Relaxed structures from a DFT study of these cases:
- the reaction Si(CF3COO)* + CF3COOH(g) → Si(CF3COO)2* + H* (on O) at a top Si atom (originally bonded to 4 O) on amorphous SiO2 with 1.4 free OH per nm²
- a top Si atom (originally bonded to 4 O) carrying 1 CF3COO (the surface has 1 H on its O atoms) on amorphous SiO2 with 1.4 free OH per nm²
- a top Si atom (originally bonded to 4 O) carrying 2 CF3COO (the surface has 2 H on its O atoms) on amorphous SiO2 with 1.4 free OH per nm²

They can include metastable forms and reference structures, such as a clean host or a free molecule. Learned potentials proposed many of the starting structures, and made any amorphous part.

A slab (C4F6H10O62Si29), relaxed in r2SCAN+rVV10 with the first 34 atoms held:
111
Lattice="12.0481 0 0 -0.1842 12.0409 0 0 0 30" pbc="T T F"
H 6.495 8.504 6
H 1.397 2.37 6.221
H 5.891 4.253 6.189
H 11.44 11.547 6.235
O 0.269 11.591 6.618
O 0.771 2.226 6.933
O 8.161 3.645 7.092
H 10.633 4.226 7.212
Si 6.606 3.958 7.436
Si 6.571 8.685 7.449
Si 0.771 0.764 7.654
O 7.192 10.182 7.744
H 2.94 4.14 7.884
Si 9.444 3.98 8.027
O 5.941 2.668 8.148
O 7.549 7.546 8.092
O 5.076 8.57 8.086
O 2.237 0.405 8.21
O 6.488 5.182 8.481
O 9.145 0.083 8.704
O 11.695 0.874 8.784
O 9.067 5.368 8.81
O 3.884 10.753 8.875
O 9.703 2.679 8.951
Si 7.654 6.183 8.968
Si 7.948 10.878 9.001
Si 3.326 0.06 9.346
Si 10.2 1.178 9.301
Si 4.285 9.267 9.312
O 8.806 9.659 9.647
O 2.968 8.441 9.835
O 6.863 11.426 10.101
O 5.329 9.28 10.562
O 2.308 11.819 10.685
Si 3.033 4.287 9.378
O 4.472 1.136 9.634
Si 5.364 2.46 9.624
O 3.093 5.878 9.573
O 4.405 3.687 10.028
O 1.801 3.649 10.238
O 6.691 2.358 10.541
O 7.298 6.385 10.533
Si 2.883 7.05 10.638
O 10.374 1.064 10.881
Si 9.119 9.438 11.26
O 1.463 6.892 11.36
O 9.084 3.193 11.632
O 11.715 3.236 11.72
O 4.136 7.103 11.69
O 8.963 7.89 11.707
O 10.56 10.007 11.689
Si 7.056 11.527 11.704
Si 7.666 2.447 11.795
Si 1.293 3.349 11.762
Si 10.435 2.289 11.944
Si 5.032 8.452 11.946
Si 7.646 6.982 11.995
O 7.977 10.271 12.072
Si 1.961 0.278 12.153
O 8.126 0.854 12.172
O 1.934 1.926 12.235
H 10.954 5.356 12.509
O 6.438 7.936 12.531
O 0.274 11.794 12.455
O 5.742 11.779 12.601
O 1.578 4.665 12.711
Si 0.966 6.206 12.753
O 11.387 6.162 12.809
O 4.203 9.4 12.914
O 6.837 3.004 13.024
Si 11.236 10.706 13.007
O 7.773 5.812 13.122
O 2.797 11.687 13.245
O 10.335 1.621 13.372
H 4.989 6.107 13.535
O 0.031 9.566 13.785
O 1.432 7.238 13.911
H 10.228 7.22 13.947
O 10.017 11.334 13.912
Si 9.124 0.574 13.957
Si 3.544 10.434 13.968
O 5.364 5.766 14.35
Si 5.981 11.972 14.262
O 9.691 7.862 14.447
O 7.577 11.627 14.396
Si 6.946 5.543 14.54
Si 7.094 2.603 14.596
Si 1.095 8.676 14.636
O 5.949 1.453 14.837
O 8.511 1.871 14.831
O 2.463 9.562 14.793
O 4.793 11.031 14.853
O 7.096 4.074 15.258
O 10.868 5.346 15.623
O 7.605 6.574 15.612
Si 8.909 7.481 15.783
O 0.478 8.299 16.074
H 11.851 8.896 16.431
O 8.344 8.895 16.46
C 10.822 5.953 16.656
O 10.316 9.949 16.8
C 9.118 9.888 16.859
O 9.907 6.869 16.971
F 9.007 0.166 17.179
F 7.018 11.007 17.225
F 0.925 5.287 17.355
C 8.314 11.025 17.531
C 11.799 5.691 17.822
F 11.281 4.709 18.583
F -0.073 6.761 18.59
F 8.433 10.891 18.858

A slab (C4F6H10O62Si29), relaxed in r2SCAN+rVV10 with the first 34 atoms held:
111
Lattice="12.0481 0 0 -0.1842 12.0409 0 0 0 30" pbc="T T F"
H 6.495 8.504 6
H 1.397 2.37 6.221
H 5.891 4.253 6.189
H 11.44 11.547 6.235
O 0.269 11.591 6.618
O 0.771 2.226 6.933
O 8.161 3.645 7.092
H 10.633 4.226 7.212
Si 6.606 3.958 7.436
Si 6.571 8.685 7.449
Si 0.771 0.764 7.654
O 7.192 10.182 7.744
H 2.94 4.14 7.884
Si 9.444 3.98 8.027
O 5.941 2.668 8.148
O 7.549 7.546 8.092
O 5.076 8.57 8.086
O 2.237 0.405 8.21
O 6.488 5.182 8.481
O 9.145 0.083 8.704
O 11.695 0.874 8.784
O 9.067 5.368 8.81
O 3.884 10.753 8.875
O 9.703 2.679 8.951
Si 7.654 6.183 8.968
Si 7.948 10.878 9.001
Si 3.326 0.06 9.346
Si 10.2 1.178 9.301
Si 4.285 9.267 9.312
O 8.806 9.659 9.647
O 2.968 8.441 9.835
O 6.863 11.426 10.101
O 5.329 9.28 10.562
O 2.308 11.819 10.685
Si 3.037 4.286 9.373
O 3.09 5.877 9.546
O 4.47 1.136 9.635
Si 5.363 2.458 9.621
O 4.407 3.686 10.028
O 1.802 3.65 10.232
O 6.705 2.341 10.512
O 7.335 6.369 10.553
Si 2.895 7.043 10.622
O 10.369 1.069 10.884
O 1.473 6.888 11.342
Si 9.115 9.439 11.267
O 9.082 3.205 11.618
O 11.717 3.241 11.712
O 4.145 7.089 11.658
O 8.963 7.901 11.749
O 10.558 10.009 11.701
Si 7.052 11.529 11.701
Si 7.665 2.456 11.773
Si 1.298 3.351 11.755
Si 10.431 2.3 11.941
Si 5.031 8.427 11.937
Si 7.645 6.98 12.025
Si 1.949 0.285 12.142
O 7.981 10.285 12.076
O 8.122 0.863 12.175
O 1.938 1.931 12.231
H 10.992 5.273 12.316
O 0.253 11.827 12.438
O 6.444 7.953 12.52
O 5.727 11.783 12.582
O 1.584 4.664 12.703
O 11.368 6.085 12.672
Si 0.948 6.193 12.712
O 4.199 9.387 12.901
O 6.807 3.021 12.973
Si 11.218 10.743 13.008
O 7.789 5.862 13.206
O 2.774 11.68 13.235
O 10.313 1.66 13.381
H 10.475 7.012 13.818
O 0.035 9.646 13.825
Si 9.085 0.612 13.939
O 1.304 7.257 13.881
Si 3.546 10.434 13.936
O 9.99 11.372 13.901
Si 5.954 11.985 14.24
O 7.551 11.663 14.386
Si 7.019 2.629 14.547
O 10.144 7.653 14.483
Si 1.093 8.707 14.613
Si 7.177 5.627 14.738
O 5.89 1.469 14.79
O 8.451 1.92 14.803
O 2.479 9.556 14.779
O 4.77 11.044 14.834
O 5.774 6.391 14.936
H 5.848 7.349 15.012
O 6.911 4.087 15.212
O 11.701 5.268 15.574
O 7.047 8.93 15.633
O 8.313 6.158 15.771
Si 9.519 7.196 15.871
O 0.587 8.346 16.11
C 7.911 9.243 16.404
C 11.598 5.832 16.627
O 9.039 8.596 16.647
H 0.873 8.913 16.829
O 10.591 6.612 17.001
F 6.682 11.147 17.118
F 8.845 11.327 17.065
F 1.794 5.434 17.234
C 7.825 10.494 17.309
C 0.591 5.654 17.752
F 0.242 4.588 18.493
F 0.66 6.713 18.563
F 7.887 10.125 18.594

A slab (C4F6H10O62Si29), relaxed in r2SCAN+rVV10 with the first 34 atoms held:
111
Lattice="12.0481 0 0 -0.1842 12.0409 0 0 0 30" pbc="T T F"
H 6.495 8.504 6
H 1.397 2.37 6.221
H 5.891 4.253 6.189
H 11.44 11.547 6.235
O 0.269 11.591 6.618
O 0.771 2.226 6.933
O 8.161 3.645 7.092
H 10.633 4.226 7.212
Si 6.606 3.958 7.436
Si 6.571 8.685 7.449
Si 0.771 0.764 7.654
O 7.192 10.182 7.744
H 2.94 4.14 7.884
Si 9.444 3.98 8.027
O 5.941 2.668 8.148
O 7.549 7.546 8.092
O 5.076 8.57 8.086
O 2.237 0.405 8.21
O 6.488 5.182 8.481
O 9.145 0.083 8.704
O 11.695 0.874 8.784
O 9.067 5.368 8.81
O 3.884 10.753 8.875
O 9.703 2.679 8.951
Si 7.654 6.183 8.968
Si 7.948 10.878 9.001
Si 3.326 0.06 9.346
Si 10.2 1.178 9.301
Si 4.285 9.267 9.312
O 8.806 9.659 9.647
O 2.968 8.441 9.835
O 6.863 11.426 10.101
O 5.329 9.28 10.562
O 2.308 11.819 10.685
Si 3.029 4.287 9.378
O 4.473 1.136 9.634
Si 5.362 2.462 9.624
O 3.095 5.879 9.568
O 4.4 3.687 10.027
O 1.796 3.653 10.239
O 6.686 2.375 10.547
O 7.295 6.396 10.528
Si 2.878 7.049 10.634
O 10.384 1.066 10.881
O 1.451 6.881 11.345
Si 9.119 9.441 11.263
O 9.089 3.193 11.63
O 11.719 3.237 11.741
O 4.127 7.105 11.691
O 8.963 7.893 11.716
O 10.557 10.011 11.703
Si 7.059 11.532 11.703
Si 7.671 2.446 11.794
Si 1.295 3.349 11.766
Si 10.436 2.289 11.947
Si 5.03 8.452 11.946
Si 7.645 6.983 11.992
O 7.976 10.273 12.073
Si 1.967 0.277 12.156
O 8.125 0.856 12.156
O 1.937 1.925 12.234
O 6.433 7.93 12.533
O 0.285 11.785 12.47
O 5.746 11.782 12.605
O 1.592 4.664 12.713
H 10.964 5.348 12.66
Si 0.989 6.21 12.757
O 11.414 6.169 12.885
O 4.206 9.403 12.916
O 6.859 2.998 13.036
Si 11.245 10.698 13.023
O 7.771 5.8 13.101
O 2.812 11.696 13.244
O 10.331 1.614 13.373
H 4.952 6.059 13.451
O 0.034 9.545 13.791
O 1.497 7.25 13.889
O 10.036 11.33 13.944
Si 9.14 0.568 13.986
H 10.203 7.256 13.974
Si 3.554 10.441 13.97
O 5.319 5.638 14.233
Si 5.99 11.975 14.263
O 7.587 11.627 14.395
Si 6.903 5.518 14.491
O 9.656 7.869 14.497
Si 7.111 2.602 14.609
Si 1.12 8.67 14.637
O 5.963 1.452 14.846
O 2.471 9.58 14.8
O 8.525 1.865 14.863
O 4.805 11.033 14.856
O 7.096 4.079 15.262
O 10.183 4.987 15.319
O 7.461 6.628 15.545
Si 8.836 7.407 15.785
O 0.521 8.251 16.065
C 10.325 5.427 16.429
H 11.857 8.796 16.432
O 8.382 8.784 16.599
O 9.774 6.549 16.881
O 10.374 9.816 16.884
F 11.846 3.716 16.994
C 9.176 9.778 16.95
F 9.111 0.074 17.155
F 7.099 10.953 17.26
C 11.15 4.716 17.52
C 8.394 10.962 17.568
F -0.06 5.562 18.118
F 10.313 4.221 18.444
F 8.511 10.896 18.9

A slab (C4F6H10O62Si29), relaxed in r2SCAN+rVV10 with the first 34 atoms held:
111
Lattice="12.0481 0 0 -0.1842 12.0409 0 0 0 30" pbc="T T F"
H 6.495 8.504 6
H 1.397 2.37 6.221
H 5.891 4.253 6.189
H 11.44 11.547 6.235
O 0.269 11.591 6.618
O 0.771 2.226 6.933
O 8.161 3.645 7.092
H 10.633 4.226 7.212
Si 6.606 3.958 7.436
Si 6.571 8.685 7.449
Si 0.771 0.764 7.654
O 7.192 10.182 7.744
H 2.94 4.14 7.884
Si 9.444 3.98 8.027
O 5.941 2.668 8.148
O 7.549 7.546 8.092
O 5.076 8.57 8.086
O 2.237 0.405 8.21
O 6.488 5.182 8.481
O 9.145 0.083 8.704
O 11.695 0.874 8.784
O 9.067 5.368 8.81
O 3.884 10.753 8.875
O 9.703 2.679 8.951
Si 7.654 6.183 8.968
Si 7.948 10.878 9.001
Si 3.326 0.06 9.346
Si 10.2 1.178 9.301
Si 4.285 9.267 9.312
O 8.806 9.659 9.647
O 2.968 8.441 9.835
O 6.863 11.426 10.101
O 5.329 9.28 10.562
O 2.308 11.819 10.685
Si 3.041 4.285 9.374
O 4.471 1.138 9.636
Si 5.369 2.459 9.626
O 3.099 5.878 9.554
O 4.414 3.691 10.028
O 1.813 3.652 10.239
O 6.696 2.359 10.543
O 7.33 6.405 10.542
Si 2.879 7.044 10.621
O 10.364 1.061 10.882
O 1.443 6.88 11.322
Si 9.124 9.444 11.254
O 9.096 3.188 11.632
O 10.579 10.023 11.618
O 11.758 3.181 11.734
O 4.129 7.093 11.675
Si 7.059 11.527 11.702
Si 7.677 2.45 11.795
Si 1.319 3.344 11.765
O 8.98 7.912 11.772
Si 10.446 2.287 11.95
Si 5.025 8.441 11.946
Si 7.658 6.988 12.019
Si 1.981 0.297 12.149
O 7.989 10.279 12.067
O 8.12 0.852 12.176
O 2.008 1.941 12.243
O 0.271 11.866 12.415
O 6.437 7.949 12.525
O 5.74 11.76 12.6
O 1.616 4.664 12.714
Si 0.994 6.199 12.725
O 11.421 6.145 12.806
O 4.173 9.375 12.921
Si 11.255 10.743 12.92
O 6.848 3.006 13.024
O 7.778 5.848 13.168
O 2.779 11.664 13.254
O 10.333 1.616 13.379
H 11.035 5.516 13.441
H 4.997 5.836 13.367
O 0.119 9.587 13.615
H 10.342 7.475 13.785
O 10.021 11.312 13.833
O 1.518 7.251 13.865
Si 9.129 0.558 13.951
Si 3.547 10.426 13.976
O 5.332 5.734 14.261
Si 5.991 11.964 14.257
O 7.583 11.605 14.392
Si 1.124 8.701 14.525
Si 7.104 2.599 14.596
Si 6.911 5.548 14.567
O 9.97 7.901 14.576
O 5.952 1.444 14.824
O 8.507 1.843 14.837
O 2.461 9.567 14.842
O 4.8 11.02 14.853
O 10.502 4.885 15.117
O 7.102 4.065 15.263
H 7.481 7.465 15.569
O 7.452 6.521 15.742
O 0.27 8.351 15.876
Si 10.774 7.9 15.963
C 10.471 5.231 16.269
O 10.338 10.985 16.595
O 10.712 6.437 16.751
F 7.286 9.687 16.808
F 10.012 3.019 16.976
O 9.862 8.806 16.992
C 9.609 10.12 16.968
C 10.15 4.256 17.426
C 8.192 10.374 17.528
F 7.885 11.663 17.474
F 9.024 4.631 18.035
F 11.147 4.28 18.322
F 8.112 9.962 18.796

A slab (C4F6H10O62Si29), relaxed in r2SCAN+rVV10 with the first 34 atoms held:
111
Lattice="12.0481 0 0 -0.1842 12.0409 0 0 0 30" pbc="T T F"
H 6.495 8.504 6
H 1.397 2.37 6.221
H 5.891 4.253 6.189
H 11.44 11.547 6.235
O 0.269 11.591 6.618
O 0.771 2.226 6.933
O 8.161 3.645 7.092
H 10.633 4.226 7.212
Si 6.606 3.958 7.436
Si 6.571 8.685 7.449
Si 0.771 0.764 7.654
O 7.192 10.182 7.744
H 2.94 4.14 7.884
Si 9.444 3.98 8.027
O 5.941 2.668 8.148
O 7.549 7.546 8.092
O 5.076 8.57 8.086
O 2.237 0.405 8.21
O 6.488 5.182 8.481
O 9.145 0.083 8.704
O 11.695 0.874 8.784
O 9.067 5.368 8.81
O 3.884 10.753 8.875
O 9.703 2.679 8.951
Si 7.654 6.183 8.968
Si 7.948 10.878 9.001
Si 3.326 0.06 9.346
Si 10.2 1.178 9.301
Si 4.285 9.267 9.312
O 8.806 9.659 9.647
O 2.968 8.441 9.835
O 6.863 11.426 10.101
O 5.329 9.28 10.562
O 2.308 11.819 10.685
Si 2.907 4.278 9.383
Si 5.317 2.517 9.618
O 2.992 5.868 9.59
O 4.492 1.134 9.652
O 4.274 3.674 10.008
O 1.667 3.638 10.251
O 6.618 2.716 10.545
O 7.358 6.443 10.544
Si 2.875 7.058 10.649
O 10.408 1.052 10.899
Si 9.204 9.501 11.247
O 1.469 6.934 11.411
O 10.721 9.939 11.58
Si 7.686 2.568 11.719
O 9.158 3.24 11.653
O 4.149 7.122 11.671
Si 7.152 11.626 11.666
O 8.042 1.008 11.827
Si 1.278 3.303 11.818
O 9.012 7.974 11.805
Si 5.035 8.462 11.939
O 11.748 3.016 12.014
Si 7.673 7.064 11.997
Si 10.365 2.192 12.061
O 8.158 10.433 12.08
Si 2.07 0.292 12.174
O 2.064 1.929 12.241
O 6.474 8.033 12.518
O 0.405 11.76 12.512
O 1.632 4.639 12.716
O 5.884 11.777 12.658
Si 1.071 6.189 12.803
H 10.96 6.821 12.819
Si 11.455 10.542 12.918
O 6.981 3.104 13.034
O 11.512 6.044 12.952
O 4.293 9.422 12.963
O 7.759 5.957 13.178
O 2.95 11.738 13.248
O 10.024 1.538 13.51
O 0.271 9.35 13.592
O 10.267 11.053 13.892
O 1.699 7.151 13.964
Si 3.691 10.499 14.001
Si 6.291 0.072 14.261
Si 9.57 0.263 14.453
O 7.736 11.981 14.483
Si 6.733 2.966 14.599
H 6.341 7.822 14.637
Si 1.325 8.621 14.615
Si 7.173 5.772 14.702
O 5.9 1.585 14.786
O 2.599 9.631 14.825
F 0.819 2.759 14.945
O 6.191 4.466 14.942
O 4.958 11.112 14.877
O 6.423 7.081 15.243
O 8.107 2.825 15.496
O 8.501 5.44 15.613
F 1.91 4.453 15.749
C 0.871 3.651 15.936
O 10.559 3.678 15.865
O 10.063 0.488 15.958
C 11.613 4.472 16.042
O 0.687 8.391 16.07
Si 8.971 4.015 16.155
O 11.588 5.637 16.309
H 0.326 7.519 16.265
H 9.528 0.91 16.64
F 1.038 2.988 17.09
O 8.784 4.032 17.808
O 9.024 1.826 18.239
C 8.813 2.953 18.586
C 8.517 3.341 20.052
F 7.293 3.877 20.136
F 9.407 4.245 20.475
F 8.576 2.276 20.836

A slab (C4F6H10O62Si29), relaxed in r2SCAN+rVV10 with the first 34 atoms held:
111
Lattice="12.0481 0 0 -0.1842 12.0409 0 0 0 30" pbc="T T F"
H 6.495 8.504 6
H 1.397 2.37 6.221
H 5.891 4.253 6.189
H 11.44 11.547 6.235
O 0.269 11.591 6.618
O 0.771 2.226 6.933
O 8.161 3.645 7.092
H 10.633 4.226 7.212
Si 6.606 3.958 7.436
Si 6.571 8.685 7.449
Si 0.771 0.764 7.654
O 7.192 10.182 7.744
H 2.94 4.14 7.884
Si 9.444 3.98 8.027
O 5.941 2.668 8.148
O 7.549 7.546 8.092
O 5.076 8.57 8.086
O 2.237 0.405 8.21
O 6.488 5.182 8.481
O 9.145 0.083 8.704
O 11.695 0.874 8.784
O 9.067 5.368 8.81
O 3.884 10.753 8.875
O 9.703 2.679 8.951
Si 7.654 6.183 8.968
Si 7.948 10.878 9.001
Si 3.326 0.06 9.346
Si 10.2 1.178 9.301
Si 4.285 9.267 9.312
O 8.806 9.659 9.647
O 2.968 8.441 9.835
O 6.863 11.426 10.101
O 5.329 9.28 10.562
O 2.308 11.819 10.685
Si 2.897 4.292 9.39
Si 5.321 2.534 9.628
O 4.482 1.153 9.659
O 2.904 5.878 9.658
O 4.279 3.704 9.995
O 1.669 3.62 10.253
O 7.338 6.47 10.517
O 6.604 2.752 10.589
Si 2.818 7.087 10.701
O 10.453 1.059 10.893
Si 9.225 9.511 11.236
O 1.419 6.946 11.533
O 10.757 9.942 11.536
Si 7.707 2.583 11.739
O 9.196 3.24 11.679
O 4.092 7.158 11.718
Si 7.18 11.645 11.661
O 8.087 1.024 11.778
Si 1.311 3.305 11.825
O 9.015 7.997 11.777
O 11.773 3.048 12.037
Si 7.688 7.08 11.964
Si 5.053 8.462 11.951
Si 10.402 2.181 12.061
O 8.201 10.466 12.07
Si 2.099 0.303 12.174
O 2.092 1.938 12.251
O 6.474 7.992 12.514
O 0.431 11.775 12.495
O 1.721 4.638 12.723
O 5.932 11.831 12.674
Si 1.161 6.172 12.945
O 4.334 9.472 12.946
Si 11.509 10.527 12.863
O 7.856 5.886 13.026
O 7.061 3.062 13.106
O 2.991 11.772 13.246
O 11.642 5.965 13.439
O 10.109 1.478 13.5
O 0.393 9.357 13.503
O 10.339 10.985 13.883
Si 3.774 10.555 13.987
O 1.793 7.18 14.074
Si 6.373 0.095 14.283
Si 9.632 0.196 14.429
O 7.813 11.909 14.455
Si 7.893 5.634 14.626
Si 1.421 8.702 14.582
Si 7.051 2.892 14.704
O 9.444 5.093 14.842
Si 11.023 5.273 14.753
O 2.686 9.695 14.838
O 6.058 1.597 14.87
O 11.79 3.796 14.898
O 5.014 11.159 14.886
F 0.844 1.254 14.999
O 6.865 4.462 15.13
O 8.371 2.418 15.529
O 7.595 6.962 15.464
H 8.99 3.103 15.809
H 8.345 7.386 15.904
O 10.155 0.355 15.951
C 11.676 3.043 15.989
O 0.701 8.536 16.029
C 0.802 2.043 16.082
F 1.953 2.729 16.137
O 11.576 6.003 16.137
H 9.619 0.924 16.509
H 0.599 9.339 16.548
O 10.019 7.563 16.631
O 10.817 3.136 16.82
C 11.01 6.936 16.885
F 0.703 1.289 17.163
F 0.899 6.615 18.269
C 11.701 7.068 18.26
F 11.698 8.342 18.658
F 10.984 6.352 19.142

A slab (C4F6H10O62Si29), relaxed in r2SCAN+rVV10 with the first 34 atoms held:
111
Lattice="12.0481 0 0 -0.1842 12.0409 0 0 0 30" pbc="T T F"
H 6.495 8.504 6
H 1.397 2.37 6.221
H 5.891 4.253 6.189
H 11.44 11.547 6.235
O 0.269 11.591 6.618
O 0.771 2.226 6.933
O 8.161 3.645 7.092
H 10.633 4.226 7.212
Si 6.606 3.958 7.436
Si 6.571 8.685 7.449
Si 0.771 0.764 7.654
O 7.192 10.182 7.744
H 2.94 4.14 7.884
Si 9.444 3.98 8.027
O 5.941 2.668 8.148
O 7.549 7.546 8.092
O 5.076 8.57 8.086
O 2.237 0.405 8.21
O 6.488 5.182 8.481
O 9.145 0.083 8.704
O 11.695 0.874 8.784
O 9.067 5.368 8.81
O 3.884 10.753 8.875
O 9.703 2.679 8.951
Si 7.654 6.183 8.968
Si 7.948 10.878 9.001
Si 3.326 0.06 9.346
Si 10.2 1.178 9.301
Si 4.285 9.267 9.312
O 8.806 9.659 9.647
O 2.968 8.441 9.835
O 6.863 11.426 10.101
O 5.329 9.28 10.562
O 2.308 11.819 10.685
Si 2.898 4.275 9.388
Si 5.316 2.522 9.619
O 2.962 5.867 9.607
O 4.491 1.138 9.653
O 4.274 3.681 10.004
O 1.665 3.626 10.258
O 6.615 2.725 10.549
O 7.359 6.447 10.542
Si 2.87 7.064 10.659
O 10.406 1.048 10.897
Si 9.206 9.503 11.244
O 1.476 6.969 11.448
O 10.726 9.94 11.566
Si 7.684 2.569 11.723
O 9.159 3.235 11.663
O 4.155 7.119 11.669
Si 7.152 11.625 11.666
O 8.033 1.008 11.826
Si 1.278 3.301 11.83
O 9.019 7.975 11.803
Si 5.043 8.458 11.939
O 11.746 3.014 12.013
Si 7.681 7.061 11.995
Si 10.367 2.184 12.062
O 8.162 10.434 12.078
Si 2.073 0.294 12.175
O 2.068 1.928 12.246
O 6.479 8.024 12.523
O 0.407 11.758 12.51
O 1.635 4.65 12.708
O 5.887 11.77 12.664
Si 1.066 6.192 12.818
H 10.953 6.813 12.754
Si 11.461 10.537 12.905
O 6.981 3.102 13.042
O 11.505 6.054 12.964
O 4.302 9.418 12.963
O 7.783 5.946 13.163
O 2.955 11.732 13.245
O 10.022 1.502 13.495
O 0.283 9.339 13.565
O 10.273 11.024 13.892
O 1.669 7.136 14.017
Si 3.7 10.499 13.996
Si 6.298 0.066 14.266
Si 9.575 0.238 14.446
O 7.742 11.958 14.488
Si 6.752 2.958 14.611
Si 1.326 8.636 14.612
Si 7.253 5.753 14.705
H 6.41 7.799 14.666
O 5.914 1.579 14.794
O 2.61 9.625 14.82
O 4.962 11.108 14.881
O 6.245 4.47 14.964
O 0.69 3.116 15.072
O 6.569 7.082 15.286
O 8.126 2.789 15.499
O 10.6 3.59 15.48
O 8.608 5.386 15.559
C 11.91 3.708 15.686
O 10.08 0.473 15.948
Si 9.113 3.946 16.035
O 0.693 8.498 16.088
H 0.124 7.752 16.281
H 9.532 0.855 16.642
F 1.478 5.101 16.72
C 0.233 4.682 16.827
F 11.461 5.761 16.814
O 9.134 3.988 17.695
F 0.073 4.07 18.009
O 9.181 1.796 18.245
C 9.148 2.957 18.534
C 9.092 3.457 19.995
F 7.926 4.081 20.205
F 10.085 4.32 20.229
F 9.193 2.441 20.838
